Computed properties of Y4Co2Sn5 (C2/m)

The starting structure is a guess, made by putting other elements into another crystal's structure, and relaxing or resizing it with learned potentials.

Method
Structure relaxed by r2SCAN in our DFT code. Relaxed separately: the hybrid HSE06 (our DFT code) and PBEsol (our DFT code).

Computing times, on virtual CPUs of a shared AMD EPYC server
Method | k-points | One run
r2SCAN (our DFT code) | 7×7×7 | 2 min on 2 CPUs
r2SCAN (VASP) | 7×7×7 | not given
PBEsol (our DFT code) | 7×7×7 | 2.3 min on 1 CPU
r2SCAN (our DFT code, second run) | 7×7×7 | 82 s on 2 CPUs
HSE06 (our DFT code) | 7×7×7 | 83 s on 16 CPUs
One run is the wall time to compute the 11-atom cell from scratch, at fixed geometry with those k-points, plus any analysis of its bands, orbitals and charges, which differs between methods.

The properties listed below are for a state with no moment on Co. HSE06 tends to make a metal's bands too wide and its moments too large, so a GGA is often nearer to measurement. The density of states is a broadened average over interpolated bands, and can be 20% or more from the value at the Fermi level itself. The k-mesh alone can make changes of about 3% in the density of states, so its trend here is hardly resolved.

Structure
The crystal is monoclinic (C2/m). Its primitive cell in POSCAR format:
Y4Co2Sn5
1.0
0 0 -4.4244
-4.5469 -5.1951 2.2122
-6.5494 5.189 2.2122
Co Y Sn
2 4 5
Direct
0.7725 0.6873 0.8576
0.2275 0.3127 0.1424
0.934 0.587 0.281
0.066 0.413 0.719
0.6727 0.0575 0.288
0.3273 0.9425 0.712
0 0 0
0.6503 0.3273 0.9733
0.3497 0.6727 0.0267
0.6265 0.7036 0.5493
0.3735 0.2964 0.4507

Stability
At 0 K, PBEsol finds no imaginary vibration at the zone centre.

Properties
Property | r2SCAN | HSE06 | PBEsol
Formation energy (eV/atom) | −0.608 | −0.574 | −0.670
Volume per atom (Å³) | 23.17 | 23.01 | 22.48
Bulk modulus (GPa) | n/a | n/a | 85
Density of states within 0.4 eV of E_F (states/eV per atom) | 0.60 | 0.43 | 0.66
Shear modulus (GPa) | n/a | n/a | 43
Debye temperature from elasticity (K) | n/a | n/a | 287

It has no band gap in r2SCAN, and the states at the Fermi level are mainly Y d and Co d. It has none in HSE06 either. The machine-learned potential SevenNet-0 disagrees on the shear modulus, giving 21 GPa.